Relaxed surfaces of Hf2TiN2 (C2/m)

Miller indices refer to the conventional cell with roughly a = 10.1 Å, b = 4.6 Å, c = 6.2 Å, beta = 113.6°. A slab's termination, or an adsorbate's site, needn't be the most stable one. Unless it was free, the lattice is the bulk crystal's, which may come from another functional.

A (20-1) slab (12 Hf, 12 N and 6 Ti atoms), relaxed in r2SCAN:
30
Lattice="4.6176 0 0 2.3088 6.151 0 0 0 26.6485" pbc="T T F"
N 2.309 1.079 7.411
Hf 4.618 1.08 7.551
N 2.309 5.068 7.561
Hf 4.618 5.118 7.7
Ti 2.309 3.066 7.884
Ti 2.309 1.037 9.602
N 2.309 3.074 9.944
N 4.618 5.106 9.866
Hf 2.309 5.276 9.917
Hf 4.618 2.892 9.961
Hf 2.309 2.957 12.136
N 2.309 5.145 12.133
Hf 4.618 5.272 12.057
N 4.618 3.055 12.192
Ti 4.618 1.027 12.458
Ti 2.309 5.119 14.191
N 4.618 1.001 14.515
N 2.309 3.091 14.457
Hf 4.618 3.189 14.512
Hf 2.309 0.874 14.591
Hf 4.618 0.87 16.731
N 4.618 3.072 16.705
Hf 2.309 3.254 16.688
N 2.309 1.04 16.783
Ti 4.618 5.109 17.046
Ti 4.618 3.08 18.765
Hf 2.309 1.028 18.949
N 4.618 1.078 19.087
Hf 2.309 5.066 19.098
N 4.618 5.067 19.238

A (010) slab (20 Hf, 20 N and 10 Ti atoms), relaxed in r2SCAN:
50
Lattice="6.1499 0 0 -2.0498 9.1708 0 0 0 24.2351" pbc="T T F"
N 3.587 4.545 7.425
N 0.514 4.626 7.425
N 0.192 1.549 7.461
Ti 5.166 3.228 7.523
Ti -1.066 5.943 7.523
N 3.909 7.622 7.461
Hf 4.631 0.152 7.603
Hf 1.963 3.021 7.62
Hf 2.137 6.15 7.62
Hf -0.531 9.018 7.603
N 4.644 0.051 9.811
Ti 3.054 1.35 9.803
Hf 0.064 1.624 9.829
N 1.881 3.039 9.817
Hf 3.631 4.422 9.822
Hf 0.469 4.748 9.822
N 2.219 6.132 9.817
Hf 4.036 7.547 9.829
Ti 1.046 7.821 9.803
N -0.544 9.12 9.811
Hf 4.584 0.18 12.118
N 0.181 1.555 12.118
Hf 1.997 2.981 12.118
Ti 5.161 3.237 12.118
N 3.56 4.535 12.118
N 0.54 4.636 12.118
Ti -1.061 5.933 12.118
Hf 2.103 6.189 12.118
N 3.919 7.616 12.118
Hf -0.483 8.991 12.118
N 4.644 0.051 14.424
Ti 3.054 1.35 14.432
Hf 0.064 1.624 14.406
N 1.881 3.039 14.418
Hf 3.631 4.422 14.413
Hf 0.469 4.748 14.413
N 2.219 6.132 14.418
Hf 4.036 7.547 14.406
Ti 1.046 7.821 14.432
N -0.544 9.12 14.424
Hf 4.631 0.152 16.632
Hf 1.963 3.021 16.615
Hf 2.137 6.15 16.615
Hf -0.531 9.018 16.632
Ti 5.166 3.228 16.712
Ti -1.066 5.943 16.712
N 0.192 1.549 16.774
N 3.587 4.545 16.81
N 0.514 4.626 16.81
N 3.909 7.622 16.774

A (201) slab (16 Hf, 16 N and 8 Ti atoms), relaxed in r2SCAN:
40
Lattice="4.6176 0 0 -2.3088 9.3949 0 0 0 26.3923" pbc="T T F"
Ti 2.308 7.711 7.549
N 0 0.202 7.903
Hf 2.308 0.162 8.31
N 2.309 2.315 8.448
Hf 0 2.189 8.729
N 0 4.447 8.879
Hf 2.309 4.399 8.928
Hf -0.001 6.611 9.27
N 2.308 6.636 9.265
Ti 2.308 8.716 9.886
Ti 2.309 2.029 10.576
N 2.309 4.092 10.981
Hf 0 4.091 11.155
N 0 6.301 11.422
Hf 2.308 6.242 11.484
Hf 0 8.549 11.822
N 2.309 8.489 11.924
Hf 0 1.291 12.3
N 2.309 1.29 12.447
Ti 2.309 3.351 12.91
Ti 0 6.044 13.482
N 0 8.105 13.945
Hf 2.309 8.104 14.093
N 0 0.906 14.469
Hf 2.309 0.846 14.571
Hf 0 3.153 14.908
N 2.309 3.094 14.97
Hf 2.309 5.304 15.237
N 0 5.303 15.411
Ti 0 7.366 15.816
Ti 0 0.679 16.506
N 0.001 2.759 17.128
Hf 2.309 2.784 17.122
N 2.308 4.948 17.514
Hf 0 4.996 17.464
Hf 2.309 7.205 17.663
N 0 7.08 17.944
Hf 0 9.233 18.082
N 2.309 9.193 18.489
Ti 0 1.684 18.843

A (101) slab (20 Hf, 20 N and 10 Ti atoms), relaxed in r2SCAN:
50
Lattice="4.6176 0 0 0 13.7537 0 0 0 23.4807" pbc="T T F"
N 2.309 1.107 7.466
Hf 0 1.008 7.618
Ti 2.309 3.146 7.648
N 0 8.128 7.568
N 2.309 10.377 7.611
N 0 12.602 7.557
Ti 0 6.106 7.672
Hf 2.309 12.571 7.677
Hf 2.309 8.254 7.932
Hf 0 10.307 7.919
Hf 0 3.473 9.548
Hf 2.309 5.656 9.545
N 2.309 3.411 9.608
N 0 5.697 9.629
N 0 1.159 9.684
Ti 0 7.795 9.696
N 2.309 12.658 9.738
Hf 2.309 1.118 9.839
Ti 2.309 10.558 9.758
Hf 0 12.68 9.898
Ti 0 1.396 11.72
N 0 3.513 11.733
N 0 8.003 11.727
Hf 2.309 8.047 11.667
Hf 0 10.244 11.651
N 2.309 10.243 11.748
Hf 2.309 3.512 11.83
Hf 0 5.709 11.814
N 2.309 5.752 11.753
Ti 2.309 12.359 11.761
Hf 2.309 1.076 13.582
Hf 0 12.638 13.641
N 0 1.098 13.742
Ti 0 3.197 13.723
Ti 2.309 5.961 13.785
N 2.309 12.596 13.797
Hf 0 8.1 13.936
N 2.309 8.059 13.851
N 0 10.345 13.873
Hf 2.309 10.283 13.933
Hf 0 5.502 15.549
Hf 2.309 3.449 15.562
Hf 0 1.185 15.804
Ti 2.309 7.65 15.809
Ti 0 10.61 15.833
N 2.309 1.153 15.923
N 0 3.379 15.87
N 2.309 5.628 15.913
Hf 2.309 12.748 15.863
N 0 12.649 16.015

A (20-1) slab (12 Hf, 12 N and 6 Ti atoms), relaxed in r2SCAN:
30
Lattice="4.6176 0 0 2.3088 6.151 0 0 0 26.9925" pbc="T T F"
N 4.618 1.055 7.709
Ti 4.618 3.083 7.685
N 4.618 5.084 7.741
Hf 2.309 1.094 7.892
Hf 2.309 5.036 7.912
N 2.309 1.041 9.988
Hf 4.618 1.184 9.999
Hf 4.618 4.996 10.085
N 2.309 5.114 10.054
Ti 2.309 3.083 10.303
Ti 2.309 1.027 12.066
N 4.618 5.143 12.348
N 2.309 3.053 12.406
Hf 2.309 5.247 12.365
Hf 4.618 2.927 12.457
Hf 4.618 5.271 14.536
Hf 2.309 2.951 14.627
N 4.618 3.055 14.645
N 2.309 5.145 14.586
Ti 4.618 1.02 14.926
Ti 2.309 5.116 16.69
N 2.309 3.084 16.939
Hf 4.618 3.202 16.907
Hf 2.309 0.863 16.993
N 4.618 1.006 17.005
Hf 4.618 0.953 19.1
Hf 2.309 3.162 19.08
N 2.309 0.992 19.284
N 4.618 3.114 19.251
Ti 4.618 5.115 19.307

A (021) slab (20 Hf, 20 N and 10 Ti atoms), relaxed in r2SCAN:
50
Lattice="6.57 0 0 2.728 9.2819 0 0 0 25.2373" pbc="T T F"
Ti 3.726 1.726 7.599
N 3.779 3.62 7.854
Hf 8.191 8.305 7.959
N 5.594 1.211 8.168
Hf 3.576 5.704 8.276
N 3.624 8.016 8.523
Hf 5.729 3.463 8.744
N 5.581 5.679 8.893
Hf 1.046 0.892 8.977
Ti 5.535 7.739 9.099
Ti 7.475 5.883 9.549
Hf 2.734 3.272 9.859
N 7.476 7.933 9.946
Hf 4.662 0.85 10.28
N 2.83 5.503 10.293
N 4.811 3.106 10.694
Hf 2.99 7.764 10.742
N 6.732 0.675 11.038
Hf 4.91 5.286 11.08
Ti 6.731 2.735 11.355
Ti 2.07 0.887 11.769
Hf 6.578 7.646 12.031
N 2.055 2.945 12.067
N 3.98 0.537 12.446
Hf 1.962 5.129 12.375
N 8.643 7.402 12.791
Hf 4.09 2.81 12.862
Hf 6.045 0.292 13.206
N 3.998 4.993 13.17
Ti 3.983 7.052 13.468
Ti 5.891 5.203 13.883
Hf 1.142 2.652 14.157
N 5.89 7.264 14.2
Hf 3.063 0.174 14.495
N 7.812 4.833 14.544
N 3.223 2.435 14.944
Hf 7.961 7.089 14.957
N 5.146 0.006 15.291
Hf 3.319 4.667 15.379
Ti 5.148 2.055 15.688
Ti 0.517 0.2 16.138
N 7.042 2.26 16.345
Hf 5.007 7.046 16.26
Hf 6.894 4.476 16.494
N 5.157 9.204 16.714
Hf 2.477 2.234 16.961
N 7.029 6.727 17.069
Hf 7.159 8.916 17.278
N 2.274 4.318 17.383
Ti 2.326 6.212 17.639

A (312) slab (28 Hf, 28 N and 14 Ti atoms), relaxed in r2SCAN:
70
Lattice="8.5559 0 0 -2.5532 9.3315 0 0 0 26.1352" pbc="T T F"
N 4.82 0.621 7.726
Hf 3.847 2.488 7.758
Ti 0.822 3.206 8.028
Hf 3.414 8.141 7.978
N 4.69 6.333 8.129
N 1.908 1.511 8.22
Ti 5.854 4.79 8.299
N 1.756 7.143 8.706
Hf 0.576 9.136 8.801
Hf 2.943 5.255 8.879
Hf 0.251 0.527 9.342
N -1.256 7.96 9.311
Ti 5.717 1.244 9.495
Hf -0.079 6.111 9.453
N 1.095 4.198 9.733
N 4.212 8.79 9.765
Ti 2.232 2.472 10.111
Hf 5.415 7.007 10.137
N 6.573 5.034 10.241
Hf -0.794 3.159 10.486
N 3.517 5.784 10.898
Hf 2.396 7.704 10.874
Hf 4.746 3.871 11.003
Ti -0.68 8.364 11.298
N 5.94 2.038 11.376
N 0.445 6.613 11.471
Ti 7.062 0.291 11.659
Hf 1.648 4.791 11.821
N 2.875 2.845 11.988
Hf 4.028 0.953 12.089
Hf -1.388 5.548 12.351
N -0.209 3.656 12.546
Hf 0.982 1.689 12.714
Ti 4.157 6.211 12.794
N 5.266 4.448 13.051
N -0.343 9.214 13.085
Ti 0.766 7.451 13.341
Hf 6.494 2.641 13.421
N 7.685 0.675 13.589
Hf 6.311 8.114 13.784
Hf 3.448 3.377 14.047
N 4.602 1.485 14.148
Hf 3.276 8.871 14.314
Ti 0.414 4.039 14.476
N 4.478 7.049 14.664
N 1.536 2.292 14.76
Ti 5.603 5.298 14.837
Hf 2.73 0.459 15.132
N 1.406 7.878 15.237
Hf 2.528 5.958 15.262
Hf -0.286 1.172 15.649
N -1.65 8.627 15.894
Ti 5.244 1.858 16.024
Hf -0.492 6.655 15.998
N 6.381 0.133 16.402
N 0.711 4.871 16.371
Ti 1.759 3.087 16.64
Hf 5.002 7.551 16.682
Hf 7.225 3.803 16.793
N 6.18 5.702 16.824
Hf 4.347 4.526 17.334
Hf 1.98 8.407 17.256
N 3.167 6.519 17.429
Ti -0.931 8.872 17.837
N 5.568 2.819 17.916
N 0.233 7.329 18.006
Ti 6.655 1.125 18.107
Hf 1.509 5.521 18.157
Hf 3.629 1.843 18.377
N 2.657 3.709 18.41

A (11-1) slab (12 Hf, 12 N and 6 Ti atoms), relaxed in r2SCAN:
30
Lattice="5.528 0 0 1.3188 6.4363 0 0 0 25.4674" pbc="T T F"
Hf 5.852 1.831 7.717
Hf 3.072 3.247 8.268
N 6.535 6.396 8.265
Ti 5.917 4.57 8.748
N 2.162 1.398 8.798
Ti 2.676 6.026 9.258
N 4.93 2.766 9.413
Hf 3.984 0.81 9.927
N 2.107 4.19 10.002
Hf 1.25 2.289 10.682
Hf 4 3.88 11.151
N 3.158 1.973 11.814
Hf 1.255 5.31 11.822
N 5.832 3.399 12.429
Ti 2.669 0.139 12.549
Ti 4.882 1.631 12.918
N 3.038 4.807 13.039
Hf 2.087 2.896 13.646
N 5.712 6.233 13.653
Hf 4.87 4.326 14.316
Hf 2.092 5.917 14.785
Hf 3.567 0.96 15.54
N 1.235 4.016 15.465
N 3.94 5.44 16.054
Ti 0.666 2.18 16.21
N 5.389 0.372 16.669
Ti 2.953 3.636 16.72
N 2.335 1.81 17.202
Hf 5.798 4.959 17.199
Hf 3.018 6.375 17.75

A (001) slab (12 Hf, 12 N and 6 Ti atoms), relaxed in r2SCAN:
30
Lattice="4.6176 0 0 -2.3088 5.0228 0 0 0 30.6884" pbc="T T F"
Ti 2.309 2.277 7.551
N 2.309 0.523 8.239
Hf 0 0.582 8.329
N 2.309 3.522 9.128
Hf 0 3.561 9.171
N 0 1.474 10.206
Hf 2.309 1.507 10.353
N 0 4.459 11.129
Hf 2.309 4.512 11.213
Ti 0 2.538 11.961
Ti 0 4.99 13.098
Hf 2.309 3.006 13.856
N 0 3.069 13.936
Hf 0 1.023 14.771
N 2.309 1.023 14.864
N 2.309 4.003 15.825
Hf 0 4.002 15.918
N 0 1.956 16.753
Hf 2.309 2.019 16.832
Ti 0 0.035 17.59
Ti 0 2.488 18.728
Hf 2.309 0.514 19.475
N 0 0.566 19.559
Hf 2.309 3.518 20.336
N 0 3.552 20.482
Hf 0 1.465 21.517
N 2.309 1.503 21.56
Hf 0 4.443 22.36
N 2.309 4.503 22.45
Ti 2.309 2.748 23.137

A (113) slab (28 Hf, 28 N and 14 Ti atoms), relaxed in r2SCAN:
70
Lattice="5.528 0 0 -2.0231 14.7456 0 0 0 26.1403" pbc="T T F"
Hf 4.963 2.118 7.691
Hf -1.586 13.873 7.931
N 3.293 3.202 8.191
N 1.828 6.467 8.174
Ti -0.782 10.967 8.283
N 4.179 0.294 8.393
Ti 0.46 7.713 8.445
N 3.022 11.996 8.589
Hf 1.71 4.514 8.74
Hf 2.318 1.505 9.071
Hf 1.228 13.178 9.143
N 0.431 2.657 9.422
Hf 2.055 10.15 9.404
Ti 2.94 7.12 9.668
N -0.692 14.284 9.756
Ti 4.261 3.809 9.918
N 0.21 11.248 9.97
N 1.145 8.172 10.202
Hf 5.128 0.739 10.468
Hf -0.741 9.29 10.739
Hf -1.626 12.435 10.713
Hf 0.098 6.245 11.021
N 2.014 13.538 11.097
Ti 0.926 3.236 11.365
N 2.911 10.454 11.363
N 3.828 7.37 11.592
Ti 0.275 14.602 11.569
N 4.733 4.305 11.851
Hf 1.113 11.614 11.978
Hf 1.978 8.546 12.23
Hf 2.863 5.412 12.283
Hf 3.693 2.36 12.552
N 0.116 9.662 12.7
N 1.011 6.585 12.974
Ti 2.518 14.103 12.996
Ti 3.882 10.737 13.145
N 1.884 3.508 13.167
N 2.78 0.432 13.441
Hf -0.797 7.734 13.589
Hf 0.917 1.547 13.911
Hf 0.032 4.681 13.857
Hf -0.241 13.225 14.162
N 3.69 5.788 14.289
N 4.595 2.724 14.549
Ti 0.597 10.237 14.571
Ti 1.969 6.857 14.776
N 3.489 14.385 14.778
N -1.142 11.301 15.043
Hf 2.797 3.848 15.12
Hf 3.636 0.804 15.401
Hf 2.498 12.404 15.428
Hf 3.295 9.355 15.672
N 1.75 1.922 15.938
Ti 4.162 6.285 16.222
N 0.662 13.591 16.17
N 1.564 10.555 16.385
Ti -0.044 2.973 16.472
N 2.465 7.436 16.719
Hf -1.182 14.689 16.736
Hf -0.356 11.662 16.998
Hf 0.577 8.588 17.069
Hf 1.185 5.579 17.4
N 3.378 12.843 17.551
Ti 2.435 2.381 17.696
N -1.284 9.799 17.747
N -0.397 6.892 17.949
Ti 1.655 13.872 17.857
N 1.067 3.627 17.966
Hf 2.459 10.966 18.21
Hf 3.461 7.976 18.449

A (22-3) slab (28 Hf, 28 N and 14 Ti atoms), relaxed in r2SCAN:
70
Lattice="5.528 0 0 0.7091 15.3663 0 0 0 27.1541" pbc="T T F"
Hf 5.222 11.551 7.76
Hf 2.366 13.042 8.007
Ti 5.313 14.324 8.345
N 4.591 9.804 8.672
N 1.556 11.328 8.878
Hf 3.937 5.209 9.22
N 4.321 12.805 9.215
Hf 1.151 6.728 9.411
N 1.485 14.374 9.448
Ti 3.995 8.138 9.559
Ti 0.739 9.668 9.719
Hf 3.378 11.017 10.121
N 3.314 3.519 10.192
N 0.244 5.049 10.363
N 3.009 6.528 10.637
Hf 0.617 12.538 10.605
Hf 3.337 14.214 10.661
Hf 5.432 0.344 10.942
N 5.709 8.056 10.879
Ti 2.715 1.884 11.16
Ti 4.992 3.38 11.242
Hf 2.071 4.73 11.585
N 2.537 12.537 11.726
Hf 4.859 6.37 11.975
N 5.226 14.081 12.002
Hf 2.076 8.023 12.069
N 1.705 0.266 12.178
N 4.412 1.773 12.39
Hf 4.861 9.558 12.404
Ti 2.059 10.941 12.857
Ti 4.272 12.473 12.889
N 1.227 6.326 13.15
Hf 1.495 13.882 13.277
N 3.908 7.846 13.428
Hf 3.546 0.092 13.517
Hf 0.758 1.727 13.637
N 1.105 9.339 13.727
Hf 3.518 3.303 13.877
N 3.786 10.859 14.004
Ti 0.741 4.712 14.265
Ti 2.954 6.244 14.298
Hf 5.68 7.627 14.75
N 5.42 0.046 14.764
N 2.599 1.553 14.976
Hf 2.937 9.162 15.085
N 5.315 3.104 15.153
Hf 5.682 10.815 15.179
N 2.476 4.648 15.428
Hf 2.942 12.455 15.569
Ti 5.549 13.805 15.912
Ti 2.298 15.301 15.994
Hf 4.4 1.474 16.212
N 4.832 9.129 16.276
Hf 1.676 2.971 16.493
Hf 4.396 4.647 16.549
N 2.004 10.657 16.517
N 4.768 12.136 16.791
Hf 1.635 6.168 17.033
N 1.699 13.666 16.963
Ti 4.274 7.517 17.436
Ti 1.018 9.047 17.595
N 3.527 2.811 17.706
Hf 3.862 10.457 17.743
N 0.692 4.38 17.939
Hf 1.076 11.976 17.934
N 3.457 5.857 18.276
N 0.422 7.381 18.482
Ti 5.228 2.861 18.809
Hf 2.647 4.143 19.147
Hf 5.318 5.634 19.394

A (42-3) slab (32 Hf, 32 N and 16 Ti atoms), relaxed in r2SCAN:
80
Lattice="6.57 0 0 -0.5967 13.6325 0 0 0 28.4218" pbc="T T F"
Hf 1.867 0.685 7.816
N 6.491 1.193 8.181
Ti 4.583 1.384 8.695
Hf 3.229 12.155 8.878
N 2.647 2.195 9.018
Hf 2.387 9.091 9.147
N 1.222 12.769 9.239
Hf 0.582 2.826 9.532
N 0.425 9.473 9.605
Ti 5.855 13.323 9.597
Ti 5.078 9.838 9.994
N 4.531 0.057 10.293
Hf 4.324 6.901 10.314
Hf 3.427 3.678 10.475
N 3.101 10.588 10.492
N 2.328 7.552 10.675
Hf 2.481 0.66 10.841
Hf 0.996 11.254 10.838
N 1.442 4.321 10.895
Ti 0.389 8.089 11.013
Ti 6.133 4.659 11.601
Hf 5.464 1.574 11.734
N 5.039 8.472 11.671
N 4.21 5.364 11.879
Hf 4.014 12.148 11.868
N 3.401 2.253 12.155
Hf 2.114 5.977 12.243
Hf 3.01 9.081 12.217
N 1.971 12.731 12.408
Ti 1.448 2.914 12.485
Ti 0.069 13.051 13.097
N 6.125 3.242 13.153
Hf 5.962 9.977 13.157
Hf 5.119 6.943 13.306
N 5.328 0.117 13.4
Hf 4.088 3.85 13.629
N 3.898 10.662 13.597
Hf 3.247 0.79 13.834
N 3.079 7.537 13.813
Ti 1.977 11.346 13.931
Ti 1.189 7.849 14.49
Hf 0.515 4.772 14.588
N 0.088 11.658 14.608
Hf 6.244 1.712 14.792
N 5.838 8.532 14.825
N 5.005 5.445 15.022
Hf 4.617 12.252 15.116
N 4.207 2.32 15.269
Ti 3.097 6.143 15.325
Hf 3.774 9.217 15.265
Ti 2.315 2.648 15.936
N 1.195 6.464 16.014
Hf 0.156 10.113 16.204
Hf 1.052 13.217 16.179
N 0.362 3.309 16.267
N 6.123 0.198 16.542
Hf 5.722 7.046 16.554
Hf 4.869 3.988 16.688
Ti 4.2 0.904 16.821
N 4.697 10.723 16.751
Ti 2.777 11.106 17.408
N 2.32 1.241 17.527
Hf 1.282 4.902 17.581
Hf 2.17 7.941 17.584
N 0.838 11.642 17.747
Hf 0.336 1.885 17.946
N 0.065 8.606 17.929
N 5.802 5.505 18.129
Hf 5.412 12.293 18.107
Ti 4.658 9.357 18.428
Ti 3.881 5.872 18.825
N 2.741 9.722 18.817
Hf 3.181 2.736 18.89
N 1.944 6.426 19.183
Hf 0.779 10.103 19.275
N 1.116 3.368 19.404
Hf -0.063 7.04 19.544
Ti 5.749 4.179 19.727
N 3.842 4.369 20.241
Hf 1.896 4.877 20.606
